Relaxed structures from a DFT study of an O vacancy near the interface of nitrided SiO2 on the polar faces of 4H-SiC

They can include metastable forms and reference structures, such as a clean host or a free molecule. Learned potentials proposed many of the starting structures, and made any amorphous part.

A periodic cell (C166H6N26O123Si244), relaxed in HSE06:
565
Lattice="10.6704 11.089 0 -11.524 11.089 0 -0.4669 -0.38 26.8402" pbc="T T T"
C -3.533 11.787 0.56
C 7.564 11.788 0.562
C 3.288 7.288 0.694
C 0.207 7.94 0.682
C -9.491 13.15 0.727
C 1.607 13.147 0.729
C 2.864 18.381 0.707
C -0.221 19.032 0.695
C -0.967 2.939 0.82
C -4.759 6.516 0.765
C -1.392 14.026 0.82
C -5.19 17.605 0.761
C 1.216 5.056 0.884
N -2.723 8.784 0.911
N 8.375 8.785 0.911
N -5.69 9.564 0.895
N 5.407 9.565 0.894
N -0.551 10.967 0.92
N 10.546 10.968 0.921
N -6.515 12.464 0.95
C 0.79 16.146 0.886
N -1.85 5.821 1.03
N -8.645 10.248 0.965
N 2.452 10.247 0.962
N 4.582 12.464 0.951
N -4.427 14.695 0.995
N 6.67 14.695 0.997
N -7.328 15.371 0.996
N 3.769 15.372 0.998
N -2.275 16.91 1.03
Si -6.069 7.853 1.306
Si 5.025 7.853 1.301
Si 1.993 8.547 1.341
Si -1.049 9.283 1.31
Si -3.992 10.005 1.277
Si 7.104 10.006 1.277
Si -1.792 12.22 1.328
Si 9.305 12.222 1.329
Si 1.566 19.637 1.35
Si -1.477 20.375 1.316
Si 0.767 3.331 1.444
Si 2.947 5.516 1.441
Si -3.05 7.074 1.423
Si -6.957 10.757 1.387
Si 4.14 10.757 1.386
Si -9.945 11.412 1.377
Si 1.153 11.411 1.378
Si -4.84 12.989 1.371
Si 6.257 12.99 1.372
Si -7.762 13.677 1.384
Si 3.335 13.676 1.385
Si 0.341 14.419 1.444
Si 2.521 16.605 1.444
Si -3.479 18.163 1.419
Si -2.321 4.134 1.455
Si -0.161 6.247 1.48
Si -2.747 15.223 1.453
Si -5.68 15.865 1.455
Si 5.417 15.866 1.456
Si -0.587 17.337 1.486
C -6.104 7.772 3.217
C 4.992 7.772 3.213
C 1.992 8.495 3.239
C -0.97 9.236 3.222
C -3.967 10.028 3.202
C 7.129 10.029 3.202
C -1.839 12.22 3.229
C 9.258 12.221 3.23
C 1.565 19.585 3.244
C -1.398 20.326 3.225
C 0.747 3.332 3.309
C -2.265 4.087 3.318
C 2.883 5.564 3.308
C -0.12 6.287 3.331
C -3.119 7.056 3.295
C -6.955 10.732 3.27
C 4.142 10.732 3.269
C -9.945 11.468 3.265
C 1.153 11.466 3.265
C -4.812 12.943 3.259
C 6.285 12.944 3.26
C -7.81 13.679 3.276
C 3.287 13.679 3.277
C 0.321 14.421 3.308
C -2.692 15.175 3.317
C -5.668 15.917 3.318
C 5.43 15.917 3.319
C 2.456 16.653 3.311
C -0.547 17.375 3.335
C -3.547 18.144 3.292
Si 0.3 1.604 3.898
Si 2.454 3.829 3.925
Si -0.549 4.56 3.935
Si -3.54 5.328 3.936
Si 4.583 6.063 3.918
Si 1.591 6.786 3.919
Si -1.408 7.537 3.917
Si -4.398 8.297 3.875
Si 6.697 8.297 3.872
Si -7.388 9.005 3.878
Si 3.708 9.004 3.876
Si 0.723 9.736 3.883
Si -2.258 10.484 3.858
Si 8.838 10.486 3.859
Si -5.247 11.228 3.893
Si 5.85 11.228 3.893
Si -8.237 11.958 3.906
Si 2.86 11.958 3.906
Si -0.126 12.692 3.898
Si -3.116 13.44 3.903
Si 7.981 13.44 3.904
Si -6.096 14.177 3.911
Si 5.001 14.178 3.912
Si 2.028 14.918 3.926
Si -0.976 15.648 3.935
Si -3.967 16.417 3.935
Si 4.157 17.152 3.92
Si 1.164 17.875 3.921
Si -1.836 18.626 3.917
Si 0.295 20.827 3.886
C 0.3 1.607 5.788
C 2.448 3.834 5.807
C -0.548 4.569 5.812
C -3.54 5.324 5.814
C 4.58 6.063 5.803
C 1.587 6.79 5.807
C -1.409 7.536 5.802
C -4.402 8.282 5.781
C 6.693 8.282 5.779
C -7.387 9.003 5.784
C 3.709 9.003 5.782
C 0.727 9.734 5.78
C -2.26 10.478 5.763
C 8.836 10.479 5.763
C -5.248 11.226 5.792
C 5.848 11.226 5.792
C -8.234 11.962 5.798
C 2.863 11.962 5.798
C -0.126 12.695 5.787
C -3.112 13.438 5.793
C 7.985 13.439 5.795
C -6.091 14.182 5.798
C 5.006 14.182 5.799
C 2.021 14.923 5.807
C -0.975 15.657 5.812
C -3.967 16.413 5.813
C 4.154 17.152 5.804
C 1.161 17.879 5.808
C -1.838 18.626 5.801
C 0.3 20.824 5.781
Si 0.736 3.335 6.415
Si -2.264 4.084 6.413
Si 2.876 5.563 6.422
Si -0.128 6.304 6.417
Si -3.118 7.05 6.425
Si -6.102 7.783 6.425
Si 4.993 7.783 6.424
Si 2.007 8.512 6.428
Si -0.979 9.257 6.417
Si -3.968 9.998 6.412
Si 7.128 9.998 6.412
Si -6.956 10.728 6.419
Si 4.14 10.728 6.419
Si -9.943 11.458 6.404
Si 1.155 11.457 6.404
Si -1.834 12.197 6.399
Si 9.263 12.197 6.399
Si -4.817 12.948 6.422
Si 6.28 12.948 6.423
Si -7.796 13.689 6.417
Si 3.301 13.689 6.417
Si 0.31 14.423 6.414
Si -2.691 15.172 6.412
Si -5.673 15.912 6.428
Si 5.425 15.912 6.428
Si 2.45 16.652 6.421
Si -0.555 17.392 6.415
Si -3.546 18.139 6.424
Si 1.581 19.602 6.428
Si -1.407 20.346 6.416
C -1.407 1.103 8.277
C 0.737 3.337 8.296
C -2.269 4.09 8.284
C -5.249 4.822 8.315
C 2.878 5.563 8.3
C -0.133 6.309 8.293
C -3.115 7.045 8.317
C -6.104 7.777 8.315
C 4.992 7.777 8.315
C -9.091 8.511 8.325
C 2.005 8.511 8.326
C -0.977 9.26 8.31
C -3.969 9.994 8.306
C 7.127 9.994 8.305
C -6.957 10.727 8.314
C 4.139 10.726 8.315
C -9.939 11.453 8.283
C 1.158 11.452 8.283
C -1.834 12.192 8.277
C -4.818 12.951 8.311
C 6.279 12.951 8.311
C -7.79 13.693 8.295
C 3.307 13.693 8.294
C 0.31 14.425 8.294
C -2.697 15.178 8.283
C -5.677 15.91 8.315
C 2.453 16.651 8.299
C -0.56 17.398 8.29
C -3.543 18.134 8.315
C -1.405 20.349 8.309
Si -1.004 2.837 8.867
Si -3.966 3.593 8.938
Si 1.165 5.097 8.894
Si -1.828 5.805 8.937
Si -4.823 6.547 8.948
Si -2.684 8.772 8.943
Si -5.676 9.495 8.948
Si 5.42 9.495 8.948
Si -11.64 10.983 8.935
Si -0.543 10.983 8.937
Si -3.537 11.718 8.935
Si 7.56 11.718 8.935
Si -6.527 12.455 8.941
Si 4.571 12.454 8.941
Si -9.488 13.167 8.889
Si 1.609 13.167 8.888
Si -1.431 13.926 8.866
Si -4.393 14.682 8.938
Si 0.738 16.185 8.89
Si -2.256 16.894 8.933
Si -5.252 17.636 8.947
Si -3.112 19.861 8.94
Si -7.808 7.279 8.958
Si 3.287 7.279 8.961
Si 0.292 8.021 8.957
Si -8.667 10.235 8.956
Si 2.43 10.234 8.958
Si -7.381 15.417 8.953
Si 3.719 15.416 8.952
Si -0.135 19.111 8.952
C -1.011 2.835 10.714
C -9.478 13.156 10.748
C 1.62 13.156 10.746
C -1.439 13.925 10.713
C 0.74 16.198 10.749
C -3.958 3.598 10.831
C 1.166 5.109 10.755
C -1.823 5.802 10.838
C -4.819 6.546 10.843
C -2.682 8.78 10.836
C -5.683 9.484 10.846
C 5.413 9.484 10.847
C -11.632 10.992 10.839
C -0.535 10.992 10.841
C -3.536 11.723 10.831
C 7.562 11.723 10.83
C -6.532 12.456 10.834
C 4.566 12.455 10.834
C -4.386 14.688 10.831
C -2.252 16.89 10.833
C -5.249 17.634 10.841
C -3.109 19.869 10.832
C -7.816 7.271 10.863
C 3.279 7.27 10.868
C 0.279 8.017 10.865
C -8.674 10.229 10.865
C 2.422 10.227 10.869
C -7.379 15.42 10.862
C 3.723 15.419 10.86
C -0.148 19.107 10.859
Si 0.733 3.335 11.143
Si 0.306 14.424 11.139
Si -1.388 1.144 11.434
Si -2.231 4.064 11.436
Si -3.104 7.048 11.442
Si -1.815 12.234 11.434
Si -4.825 12.963 11.439
Si 6.273 12.963 11.438
Si -2.658 15.154 11.435
Si -3.533 18.138 11.434
Si -5.228 4.824 11.483
Si 2.842 5.543 11.501
Si -0.119 6.277 11.497
Si -6.11 7.752 11.493
Si 4.985 7.752 11.495
Si -9.113 8.495 11.485
Si 1.983 8.493 11.495
Si -0.979 9.281 11.48
Si -3.978 10.001 11.453
Si 7.119 10.001 11.452
Si -6.958 10.727 11.46
Si 4.139 10.726 11.461
Si -9.935 11.485 11.502
Si 1.163 11.485 11.502
Si -7.82 13.691 11.463
Si 3.278 13.69 11.46
Si -5.659 15.912 11.48
Si 2.418 16.63 11.489
Si -0.547 17.366 11.487
Si -1.406 20.371 11.474
C 0.735 3.329 12.867
C 0.307 14.42 12.863
C -1.371 1.171 13.331
C -2.193 4.048 13.35
C -3.094 7.061 13.308
C -3.99 10.012 13.337
C 7.108 10.011 13.337
C -6.962 10.713 13.349
C -1.797 12.263 13.331
C -4.842 12.976 13.307
C 6.256 12.975 13.306
C -3.525 18.15 13.297
C -5.183 4.835 13.401
C 2.819 5.505 13.444
C -6.128 7.723 13.414
C 4.967 7.722 13.415
C -9.131 8.485 13.369
C 1.964 8.482 13.382
C -0.985 9.314 13.389
C 4.135 10.713 13.35
C -7.838 13.703 13.37
C 3.261 13.704 13.367
C -2.621 15.14 13.352
C -5.619 15.923 13.394
C 2.397 16.592 13.425
C -0.556 17.342 13.44
C -1.413 20.404 13.382
C -0.128 6.251 13.453
C -9.934 11.507 13.489
C 1.165 11.51 13.487
Si 0.355 1.841 13.889
Si -2.691 2.358 13.918
Si 2.208 3.737 13.887
Si -0.376 4.381 13.892
Si -3.417 5.333 13.935
Si -7.415 8.983 13.925
Si 3.681 8.984 13.929
Si -2.297 10.557 13.939
Si 8.801 10.556 13.94
Si -5.271 11.253 13.94
Si 5.826 11.253 13.941
Si -0.069 12.932 13.886
Si -3.118 13.449 13.92
Si 1.783 14.827 13.878
Si -0.8 15.472 13.89
Si -3.858 16.423 13.92
Si -1.415 7.583 13.967
Si -4.397 8.266 13.968
Si 6.699 8.266 13.965
Si -8.191 11.979 14.001
Si 2.907 11.981 14
Si -6.105 14.219 13.988
Si 4.995 14.219 13.987
Si -1.846 18.674 13.953
Si -6.545 5.962 14.051
Si 4.551 5.964 14.058
Si 1.559 6.73 14.123
Si -10.38 9.745 14.063
Si 0.719 9.75 14.068
Si 1.139 17.822 14.08
C 0.725 3.301 15.181
C 0.306 14.39 15.175
H -4.383 8.265 15.448
H 6.715 8.262 15.445
O -3.069 5.445 15.541
O -7.613 8.942 15.546
O 3.486 8.947 15.55
O -3.56 16.548 15.531
O -2.709 2.194 15.556
O -2.555 10.744 15.57
O 8.546 10.744 15.574
O -7.887 12.062 15.624
O 3.212 12.064 15.623
O -3.138 13.283 15.558
O 4.554 5.679 15.699
N -1.56 7.774 15.681
N -5.228 11.507 15.682
N 5.871 11.507 15.684
N 4.944 14.197 15.747
O 4.114 16.765 15.69
N -2.016 18.872 15.666
N 0.742 9.452 15.814
N -6.155 14.197 15.751
N 0.311 20.52 15.807
N 1.613 6.815 15.913
N 1.204 17.889 15.859
Si -3.607 11.849 16.183
Si 7.492 11.85 16.183
H 0.704 3.276 16.268
Si -8.968 8.441 16.282
Si 2.13 8.455 16.292
Si -6.472 12.559 16.284
Si 4.627 12.56 16.286
H 0.29 14.362 16.263
Si -2.53 17.416 16.426
Si -2.074 6.329 16.463
Si -0.612 8.806 16.694
Si -6.508 15.588 16.733
Si 4.584 15.588 16.726
O -1.16 16.54 16.696
Si -1.041 19.872 16.691
O -0.716 5.476 16.838
Si 0.185 17.354 17.176
Si 0.638 6.296 17.336
O -4.968 5.186 17.686
O -2.897 6.812 17.738
O -5.395 16.263 17.711
O -3.297 17.861 17.746
O -0.398 18.779 17.717
O 0.041 7.763 17.767
O -8.515 8.438 17.81
O 2.606 8.47 17.815
O -1.339 9.737 17.801
O -3.615 11.961 17.762
O 7.488 11.966 17.762
O -7.6 15.029 17.845
O 3.505 15.028 17.841
O -1.728 20.8 17.823
O -6.627 12.61 17.9
O 4.472 12.611 17.901
Si -4.23 6.358 18.51
Si -4.639 17.435 18.522
O 0.728 16.756 18.607
O -5.158 7.671 18.701
O 5.967 7.67 18.697
O 0.271 0.683 18.838
O -0.132 11.757 18.812
Si -7.524 13.677 18.753
Si 3.575 13.682 18.753
O -9.013 13.092 18.96
O 2.088 13.097 18.964
Si -1.079 10.494 19.2
Si 10.018 10.487 19.216
Si -8.639 8.869 19.344
O -5.058 10.335 19.312
O 6.033 10.338 19.301
Si -3.898 11.473 19.264
Si 7.197 11.47 19.26
Si 2.484 8.885 19.353
O -9.041 10.434 19.358
O 2.091 10.449 19.398
Si -9.806 11.845 19.567
Si 1.297 11.85 19.57
Si -5.572 8.844 19.738
Si 5.547 8.841 19.735
O 8.571 10.832 19.769
O -2.512 10.861 19.777
O -3.668 5.796 19.909
Si 0.667 6.399 19.913
O -4.075 16.894 19.927
O -7.162 8.802 19.978
O 3.96 8.785 19.986
Si 0.256 17.475 20.024
O -0.973 6.196 20.062
O 1.455 7.845 20.062
O -4.114 12.817 20.128
O 6.986 12.807 20.135
O -1.379 17.301 20.125
O 0.999 18.938 20.079
O -6.901 13.87 20.221
O 4.198 13.876 20.221
O -0.369 9.834 20.541
O -0.8 20.93 20.564
Si -2.301 5.505 20.722
Si -2.714 16.596 20.75
O -2.178 3.879 20.841
O -2.593 14.969 20.848
O -4.899 8.462 21.147
O 6.236 8.467 21.138
O -10.094 11.973 21.168
O 0.972 11.984 21.164
Si -3.182 2.699 21.331
O 1.166 5.687 21.315
Si -3.602 13.789 21.328
O 0.766 16.769 21.396
Si -6.385 13.688 21.738
Si 4.701 13.697 21.742
Si -10.881 10.701 21.831
Si 0.205 10.696 21.817
O -4.972 14.467 21.886
O 6.12 14.466 21.89
O -2.53 6.12 22.19
O -3.49 10.413 22.155
O 7.633 10.413 22.166
O -6.066 12.153 22.166
O 5.013 12.162 22.173
O -2.956 17.19 22.223
O -2.455 1.837 22.495
Si -4.488 9.203 22.503
Si 6.629 9.205 22.501
O -2.879 12.918 22.488
O -0.559 0.079 22.777
O -9.831 9.936 22.8
O 1.265 9.94 22.782
O -1.003 11.135 22.767
O -7.517 14.186 22.756
O 3.564 14.207 22.753
Si 1.288 5.777 22.927
Si -2.557 11.414 22.997
Si 8.553 11.426 23.007
Si 0.867 16.874 23.001
O -5.762 9.813 23.277
O 5.346 9.815 23.259
O 1.847 4.359 23.433
O 2.331 6.905 23.428
O -3.749 8.146 23.426
O 7.353 8.145 23.433
Si -3.356 6.596 23.474
Si -6.228 11.327 23.548
Si 4.868 11.321 23.548
O 1.42 15.464 23.528
Si -3.791 17.681 23.493
O 1.908 18.015 23.463
O -4.687 5.699 23.682
O -0.084 6.09 23.721
O -5.129 16.791 23.684
O -0.519 17.198 23.754
O -7.788 11.314 23.878
O 3.311 11.289 23.889
Si 3.176 3.667 24.004
Si 2.765 14.754 24.033
Si -9.053 10.37 24.16
Si 2.032 10.36 24.152
O -2.908 11.102 24.563
O 8.2 11.112 24.572
O -6.51 7.314 24.678
O 4.568 7.32 24.665
O 4.173 4.696 24.754
Si -5.797 5.865 24.833
Si 5.277 5.869 24.826
O -2.437 6.528 24.78
Si -8.103 7.53 24.797
Si 2.97 7.511 24.775
O -5.377 11.96 24.794
O 5.722 11.952 24.792
O 3.779 15.771 24.776
O -2.883 17.613 24.808
O 2.528 9.039 24.912
O -8.527 9.064 24.926
Si -0.953 6.042 25.086
O -10 11.236 25.132
O 1.089 11.232 25.124
O 2.222 13.634 25.068
O -8.905 13.658 25.054
Si -1.397 17.134 25.111
O -0.058 2.159 25.232
O -0.471 13.256 25.232
O -2.823 2.367 25.371
O -3.24 13.447 25.367
O -1.11 4.469 25.483
Si -3.915 11.95 25.523
Si 7.181 11.954 25.526
O -1.543 15.557 25.49
Si 1.426 1.665 25.688
Si 1.007 12.748 25.69
Si -1.362 2.913 25.843
Si -1.783 13.998 25.844
O 2.542 6.709 26.13
O -0.292 7.133 26.127
O 2.122 17.814 26.141
O -0.726 18.226 26.143
O -4.989 5.879 26.224
O -5.441 16.964 26.218
H 0.788 4.681 26.635
H 0.362 15.772 26.637
